Relaxed structures: AuGa2 on InAlP2(110)

The contact is strained to fit the semiconductor's face, in one or more orientations, and the learned potential PET-MAD chose the terminations. DFT then relaxed each cell, with the semiconductor's middle held.

A periodic cell with two interfaces (Al12Au12Ga22In12P26), relaxed in r2SCAN:
84
Lattice="4.0118 5.692 0 -4.0118 5.692 0 3.8837 0.0752 39.5075" pbc="T T T"
In -2.006 2.846 0
In 2.006 2.846 0
P 0 4.398 0
P 0 10.09 0
Al 0 5.692 2.006
Al 4.012 5.692 2.006
P -2.006 6.986 2.006
P 2.006 6.986 2.006
In 2.006 2.846 4.012
P 0 4.398 4.012
In 2.006 8.538 4.012
P 0 10.09 4.012
Al 0 5.692 6.018
Al 4.012 5.692 6.018
P -2.006 6.986 6.018
P 2.006 6.986 6.018
P -0.001 4.382 7.997
P -0.001 10.074 7.989
In 2.005 2.818 8.062
In 2.003 8.511 8.056
Al -0.006 5.662 9.993
Al 4.017 5.669 9.975
P -2.005 6.986 10.111
P 2.004 6.974 10.099
P -0.004 4.12 11.809
P 4.009 4.13 11.79
Ga 2.006 2.741 12.007
Ga 1.997 8.463 11.951
Ga -0.079 5.525 13.739
Ga 4.02 5.545 13.679
Au 1.982 7.051 14.069
Au 1.962 1.458 14.227
Ga -0.063 2.906 14.932
Au 0.018 8.842 15.113
Ga 1.999 4.762 15.457
Ga 1.91 10.535 15.561
Ga 2.288 2.086 16.902
Au 2.225 8.055 16.856
Au 2.114 4.528 18.038
Au -1.903 5.313 18.099
Ga 0.455 6.513 18.219
Ga 3.823 6.484 18.223
Ga -0.119 3.443 18.633
Ga 0.36 9.087 18.694
Ga 2.156 5.795 20.485
Ga 2.156 0.449 20.579
Au 4.05 7.615 20.772
Au 0.248 7.583 20.906
Ga 2.151 9.334 21.17
Ga 2.188 3.384 21.253
Ga 0.552 6.025 22.928
Ga 4.193 6.139 22.938
Ga 4.139 8.721 23.42
Ga 0.45 8.671 23.531
Au 2.346 10.514 23.566
Au 2.402 4.386 23.753
Au 1.643 1.602 24.957
Au 1.795 7.091 25.018
Ga -0.421 5.912 25.717
Ga 3.749 5.724 25.782
In 1.902 2.862 27.303
In 1.956 8.47 27.322
P -0.117 4.447 27.528
P 3.961 4.346 27.625
P 1.897 7.028 29.448
P 5.886 7.08 29.432
Al -0.138 5.771 29.508
Al 3.911 5.75 29.542
In 1.877 2.91 31.46
P 3.893 4.451 31.517
In 1.888 8.591 31.455
P 3.883 10.16 31.494
Al -0.128 5.767 33.49
Al 3.884 5.767 33.49
P 1.878 7.061 33.49
P 5.89 7.061 33.49
In 1.878 2.921 35.496
P 3.884 4.473 35.496
In 1.878 8.613 35.496
P 3.884 10.165 35.496
Al -0.128 5.767 37.502
Al 3.884 5.767 37.502
P 1.878 7.061 37.502
P 5.89 7.061 37.502

A periodic cell with two interfaces (Al30Au25Ga52In35P65), relaxed in r2SCAN:
207
Lattice="-8.0236 5.692 0 -4.0118 -11.384 0 1.6363 -2.4289 39.1264" pbc="T T T"
In -6.018 -8.538 0
P -8.024 -6.986 0
P -4.012 -6.986 0
In -10.03 -2.846 0
In -6.018 -2.846 0
In -2.006 -2.846 0
P -8.024 -1.294 0
P -4.012 -1.294 0
In -6.018 2.846 0
P -8.024 4.398 0
Al -4.012 -11.384 2.006
Al -8.024 -5.692 2.006
Al -4.012 -5.692 2.006
P -10.03 -4.398 2.006
P -6.018 -4.398 2.006
P -2.006 -4.398 2.006
Al -8.024 0 2.006
Al -4.012 0 2.006
P -6.018 1.294 2.006
P -2.006 1.294 2.006
In -6.018 -8.538 4.012
P -8.024 -6.986 4.012
P -4.012 -6.986 4.012
In -10.03 -2.846 4.012
In -6.018 -2.846 4.012
In -2.006 -2.846 4.012
P -8.024 -1.294 4.012
P -4.012 -1.294 4.012
In -6.018 2.846 4.012
P -8.024 4.398 4.012
Al -4.012 -11.384 6.018
P -6.018 -10.09 6.018
Al -8.024 -5.692 6.018
Al -4.012 -5.692 6.018
P -10.03 -4.398 6.018
P -6.018 -4.398 6.018
P -2.006 -4.398 6.018
Al -8.024 0 6.018
Al -4.012 0 6.018
P -6.018 1.294 6.018
In -5.993 -8.56 8.05
P -8.013 -7.029 7.999
P -3.994 -7.003 7.997
In -6.051 -2.844 8.027
In -2 -2.835 8.029
P -8.045 -1.29 8.01
P -4.031 -1.313 7.988
P 0.022 -1.313 7.992
In -10.016 -2.887 8.101
In -6.017 2.809 8.062
Al -4.031 -5.629 9.926
Al -4.005 0.009 9.947
Al -3.937 -11.441 10.001
P -5.964 -10.156 10.03
Al -8.045 -5.758 10
P -6.059 -4.379 10.046
Al -8.093 0.003 9.998
P -2.031 -4.344 10.074
P -6.048 1.278 10.121
P -9.991 -4.405 10.163
P -8.108 -7.242 11.898
P -4.162 -6.923 11.887
P 0.152 -1.469 11.922
P -8.203 -1.397 11.945
P -3.984 -1.254 11.938
Ga -5.998 2.747 11.985
In -6.035 -2.802 12.088
In -6.008 -8.737 12.158
In -1.992 -2.874 12.196
In -9.496 -3.793 12.73
Ga -2.382 -6.871 13.463
Ga -4.861 -5.361 13.5
Ga -3.753 0.443 13.558
Ga -3.392 -11.364 13.73
Ga -8.32 -6.206 14.047
In -7.927 0.135 13.99
Au -6.889 -4.09 14.343
Au -2.511 -4.367 14.412
Au -5.828 1.829 14.379
Au -5.5 -10.116 14.519
Ga -3.612 -8.354 15.158
Au -5.991 -7.091 15.194
Ga -4.579 -2.934 15.202
Ga -0.358 -2.791 15.162
Au -10.24 -6.899 15.641
Au -4.646 -0.459 15.85
Ga -7.563 -9.126 15.878
Ga -2.136 -1.039 15.919
Ga -7.932 -2.59 16.088
Ga -4.13 -5.558 16.249
Ga -3.985 -10.664 16.696
Au -7.43 -0.165 16.656
Ga -2.065 -8.93 17.134
Ga -8.011 -6.827 17.139
Ga -1.752 -4.645 17.071
Au -5.872 -3.892 17.305
Ga -5.729 1.656 17.384
Ga -7.196 3.596 18.01
Ga -5.704 -1.4 18.155
Au -3.046 -6.804 18.294
Au -1.72 -2.366 18.305
Ga -5.849 -6.283 18.497
Au -9.958 -5.559 18.48
Ga -1.889 0.232 18.507
Au -7.545 -9.172 18.741
Ga -4.816 -8.768 18.68
Ga -7.909 -3.954 18.844
Ga -8.601 -0.556 18.984
Ga -3.98 -3.174 19.167
Ga -0.22 -3.888 19.944
Ga -4.616 0.189 19.89
Ga -2.309 -8.835 19.995
Ga -8.491 -7.114 20.036
Ga -3.813 -5.459 20.433
Au -8.012 -2.263 20.849
Ga -1.507 -1.152 20.769
Ga -10.83 -6.497 21.047
Au -4.375 -10.014 21.073
Au -6.271 -6.215 21.156
Au -5.963 2.077 21.181
Ga -5.884 -3.612 21.329
Ga -6.76 -8.893 21.472
Au -3.91 -1.601 21.63
Au -2.067 -3.863 21.78
Ga -6.334 -0.623 21.878
Ga -1.784 -6.534 22.025
Ga -4.243 -7.645 22.209
Ga -8.627 -5.889 22.434
Ga 0.069 -2.695 22.692
Ga -2.353 0.105 23.14
Ga -2.995 -10.476 23.355
Au -8.567 -3.539 23.537
Ga -4.278 -3.355 23.54
Ga -6.264 -5.202 23.678
Au -4.026 1.997 23.709
Ga -6.464 0.914 23.939
Ga -2.444 -5.081 24.178
Au -4.619 -0.941 24.544
Au -0.396 -0.936 24.52
Au -4.361 -6.805 24.641
Au -8.407 -0.863 24.595
Ga -8.411 -6.901 24.677
Ga -2.38 -8.333 25.146
Ga -6.565 -2.621 25.125
Ga -6.28 -8.263 25.276
Ga -6.504 3.222 25.261
Ga -2.441 -2.22 25.354
In -4.364 -11.094 26.934
In -4.419 0.343 26.931
In -8.399 -5.469 26.962
In -4.406 -5.371 26.975
In -0.393 -5.282 27.001
P -6.431 -3.827 27.149
P -6.38 -9.536 27.224
P -2.35 -9.534 27.174
P -2.429 -3.739 27.184
P -6.407 1.929 27.235
P -8.414 -1.161 29.027
P -4.406 -1.149 29.035
Al -2.383 -8.164 29.109
P -8.394 -6.867 29.099
P -4.385 -6.861 29.056
Al -6.402 -2.457 29.096
P -0.378 -1.15 29.064
Al -6.39 -8.156 29.151
Al -2.392 -2.428 29.159
Al -6.401 3.254 29.184
In -4.382 -10.981 31.077
P -6.396 -9.446 31.136
P -2.378 -9.429 31.119
In -8.393 -5.285 31.084
In -4.391 -5.296 31.071
In -0.383 -5.306 31.064
P -6.392 -3.731 31.108
P -2.385 -3.746 31.129
In -4.394 0.39 31.066
P -6.402 1.934 31.144
Al -6.387 -8.121 33.109
Al -2.375 -8.121 33.109
P -8.393 -6.827 33.109
P -4.381 -6.827 33.109
P -0.37 -6.827 33.109
Al -6.387 -2.429 33.109
Al -2.375 -2.429 33.109
P -4.381 -1.135 33.109
P -0.37 -1.135 33.109
Al -6.387 3.263 33.109
In -4.381 -10.967 35.115
P -6.387 -9.415 35.115
P -2.375 -9.415 35.115
In -8.393 -5.275 35.115
In -4.381 -5.275 35.115
In -0.37 -5.275 35.115
P -6.387 -3.723 35.115
P -2.375 -3.723 35.115
In -4.381 0.417 35.115
P -6.387 1.969 35.115
Al -6.387 -8.121 37.12
Al -2.375 -8.121 37.12
P -8.393 -6.827 37.12
P -4.381 -6.827 37.12
P -0.37 -6.827 37.12
Al -6.387 -2.429 37.12
Al -2.375 -2.429 37.12
P -4.381 -1.135 37.12
P -0.37 -1.135 37.12
Al -6.387 3.263 37.12

A periodic cell with two interfaces (Al18Au19Ga34In21P39), relaxed in r2SCAN:
131
Lattice="4.0118 5.692 0 -8.0236 5.692 0 -3.2318 2.4198 40.9358" pbc="T T T"
In -2.006 2.846 0
In 2.006 2.846 0
P -4.012 4.398 0
P 0 4.398 0
In -2.006 8.538 0
P -4.012 10.09 0
Al -4.012 5.692 2.006
Al 0 5.692 2.006
P -6.018 6.986 2.006
P -2.006 6.986 2.006
P 2.006 6.986 2.006
Al -4.012 11.384 2.006
In -2.006 2.846 4.012
P -4.012 4.398 4.012
P 0 4.398 4.012
In -6.018 8.538 4.012
In -2.006 8.538 4.012
P -4.012 10.09 4.012
Al -4.012 5.692 6.018
Al 0 5.692 6.018
P -6.018 6.986 6.018
P -2.006 6.986 6.018
P 2.006 6.986 6.018
Al -4.012 11.384 6.018
In -1.997 2.826 8.049
P -4.009 4.371 7.999
P 0.007 4.381 8.003
In -6.02 8.512 8.047
In -2.014 8.526 8.043
P -4.02 10.074 8.02
Al -4.011 5.663 9.984
Al 0.001 5.692 9.977
Al -4.021 11.342 10.033
P -6.028 6.943 10.053
P -2.011 6.963 10.051
P 2.017 6.975 10.086
P -4.03 4.325 11.942
P 0.034 4.385 11.954
P -4.006 9.971 12
In -1.986 2.826 12.134
In -6.022 8.444 12.113
In -1.993 8.392 12.171
Ga -4.02 5.712 13.845
Ga 0.148 5.756 13.895
Ga -4.133 11.13 14.046
Ga -6.181 7.156 14.423
Au -1.856 1.581 14.539
Au -1.982 7.034 14.495
Au 0.402 3.502 15.31
Au -5.929 4.679 15.31
Ga -0.043 8.537 15.345
Ga -1.885 3.907 16.374
Ga 1.231 5.528 16.636
Au -3.437 5.913 16.671
Ga -8.262 6.979 16.687
Au -4.44 10.071 16.692
Ga -5.413 7.62 16.833
Ga -2.465 8.325 16.849
Ga 0.577 7.758 17.859
Ga -0.933 3.046 18.699
Ga -4.808 5.428 18.858
Au -6.878 7.065 18.948
Ga -5.973 9.484 18.866
Au 0.065 5.387 19.067
Ga -2.351 6.305 19.119
Au -1.438 8.679 19.208
Ga -3.486 10.257 19.254
Au -2.585 2.098 20.436
Ga -1.582 4.486 21.09
Ga -8.372 6.623 21.068
Au -3.691 5.951 21.4
Ga -5.811 7.421 21.366
Ga -2.904 8.365 21.407
Au -5.006 9.852 21.386
Ga -4.383 3.484 21.619
Ga 0.845 5.581 21.633
Ga -1.609 2.448 23.056
Ga -5.181 5.542 23.527
Au -7.367 6.901 23.485
Au -0.697 4.853 23.625
Ga -6.393 9.313 23.614
Au -1.747 8.755 23.8
Ga -3.909 10.068 23.897
Ga -2.704 6.432 24.052
Ga 0.333 7.295 24.183
Ga -8.751 6.583 25.733
Ga -2.012 4.143 25.904
Ga -6.088 7.41 25.854
Ga -7.447 10.782 25.95
Au -4.196 5.626 26.019
Ga -1.238 9.002 26.343
Au -5.102 9.759 26.3
Au 0.968 7.595 26.679
Ga -3.383 7.97 27.076
Au -8.082 8.636 27.289
In -5.309 5.347 28.691
In -5.194 10.893 28.85
In -1.134 5.129 28.857
P 0.804 6.763 28.967
P -7.325 6.92 28.953
P -3.18 6.706 29.068
P -1.256 9.443 30.765
Al -3.26 2.431 30.899
P -1.243 3.689 30.945
P -5.237 9.363 30.889
Al -7.259 8.091 30.981
Al -3.22 8.099 30.974
In -5.235 5.233 32.857
In -1.227 5.27 32.916
P 0.769 6.827 32.91
In -5.251 10.95 32.884
P -7.239 6.785 32.952
P -3.234 6.803 32.952
Al -3.232 2.42 34.918
Al -7.244 8.112 34.918
Al -3.232 8.112 34.918
P -9.249 9.406 34.918
P -5.238 9.406 34.918
P -1.226 9.406 34.918
In -5.238 5.266 36.924
In -1.226 5.266 36.924
P -7.244 6.818 36.924
P -3.232 6.818 36.924
In -5.238 10.958 36.924
P -7.244 12.51 36.924
Al -3.232 2.42 38.93
Al -7.244 8.112 38.93
Al -3.232 8.112 38.93
P -9.249 9.406 38.93
P -5.238 9.406 38.93
P -1.226 9.406 38.93

A periodic cell with two interfaces (Al18Au17Ga36In18P40), relaxed in r2SCAN:
129
Lattice="0 5.692 0 -12.0354 0 0 -4.6141 -2.0324 40.6645" pbc="T T T"
In -10.03 2.846 0
In -6.018 2.846 0
In -2.006 2.846 0
P -8.024 4.398 0
P -4.012 4.398 0
P 0 4.398 0
Al -12.035 0 2.006
Al -8.024 0 2.006
Al -4.012 0 2.006
P -10.029 1.294 2.006
P -6.018 1.294 2.006
P -2.006 1.294 2.006
In -10.03 2.846 4.012
In -6.018 2.846 4.012
In -2.006 2.846 4.012
P -12.035 4.398 4.012
P -8.024 4.398 4.012
P -4.012 4.398 4.012
Al -12.035 0 6.018
Al -8.024 0 6.018
Al -4.012 0 6.018
P -10.03 1.294 6.018
P -6.018 1.294 6.018
P -2.006 1.294 6.018
P -12.034 4.384 8.026
P -8.04 4.374 8.003
P -4.015 4.37 7.992
In -10.043 2.805 8.059
In -6.034 2.82 8.054
In -1.996 2.818 8.051
Al -8.047 -0.067 10.02
Al -4.02 -0.021 9.971
Al -12.035 -0.072 10.067
P -10.044 1.276 10.11
P -6.044 1.271 10.094
P -1.994 1.279 10.09
P -4.021 4.078 11.771
P -8.057 4.12 11.894
Ga -6.062 2.714 11.982
Ga -1.98 2.742 11.954
Ga -10.046 2.759 11.968
P -12.026 4.157 11.993
Ga -3.963 0.005 13.48
Ga -7.992 -0.055 13.777
Ga -12.003 -0.042 13.904
P -9.996 1.321 13.863
Au -2.033 1.513 14.14
Au -5.949 1.379 14.184
Ga -4.092 3.09 14.472
Au -7.393 3.452 15.124
Ga -9.783 2.726 15.798
Ga -13.796 3.239 16.045
Au -3.887 -0.567 16.053
Au -11.532 4.486 16.251
Ga -13.482 0.498 16.38
Ga -6.322 0.613 16.657
Au -8.697 -0.614 16.854
Ga -5.815 3.599 17.201
Ga -9.822 1.371 17.927
Ga -3.366 0.662 18.341
Au -3.208 3.293 18.253
Ga -12.482 3.132 18.446
Au -12.171 0.461 18.599
Au -5.786 1.788 18.973
Ga -7.809 0.113 19.252
Ga -10.657 4.557 20.23
Ga -9.377 2.305 20.298
Ga -7.136 3.584 20.453
Ga -14.17 0.262 20.582
Ga -4.474 3.486 20.599
Ga -13.811 3.296 20.672
Ga -4.997 0.237 20.888
Ga -11.68 1.481 20.997
Ga -8.787 0.057 21.827
Au -12.322 -0.803 22.342
Au -3.347 1.958 22.382
Au -8.234 2.461 22.7
Au -6.491 -0.993 22.957
Ga -5.766 1.432 23.139
Ga -12.934 2.466 23.155
Ga -14.558 -0.139 23.569
Ga -10.076 4.224 23.573
Ga -4.308 3.746 24.099
Ga -8.924 1.328 24.978
Au -11.294 2.46 25.109
Au -6.605 2.692 25.217
Ga -12.656 0.319 25.254
Ga -5.289 0.527 25.992
Au -10.353 -0.59 26.083
Au -14.957 -0.665 26.186
Ga -8.402 3.669 26.8
Ga -12.72 3.795 26.82
Ga -5.106 3.801 26.997
In -10.609 0.721 28.446
In -6.64 0.589 28.496
In -14.645 0.807 28.464
P -8.581 2.267 28.713
P -4.693 2.307 28.743
P -12.612 2.351 28.683
P -10.629 -0.754 30.572
P -6.634 -0.786 30.647
P -14.654 -0.723 30.561
Al -8.635 3.603 30.673
Al -4.614 3.646 30.7
Al -12.643 3.662 30.663
In -14.636 0.794 32.609
In -10.64 0.784 32.599
In -6.628 0.809 32.622
P -8.641 2.339 32.676
P -4.607 2.341 32.676
P -12.64 2.356 32.652
P -14.644 -0.738 34.647
P -10.632 -0.738 34.647
P -6.62 -0.738 34.647
Al -12.638 3.66 34.647
Al -8.626 3.66 34.647
Al -4.614 3.66 34.647
In -14.644 0.814 36.653
In -10.632 0.814 36.653
In -6.62 0.814 36.653
P -12.638 2.366 36.653
P -8.626 2.366 36.653
P -4.614 2.366 36.653
P -14.644 -0.738 38.659
P -10.632 -0.738 38.659
P -6.62 -0.738 38.659
Al -12.638 3.66 38.659
Al -8.626 3.66 38.659
Al -4.614 3.66 38.659
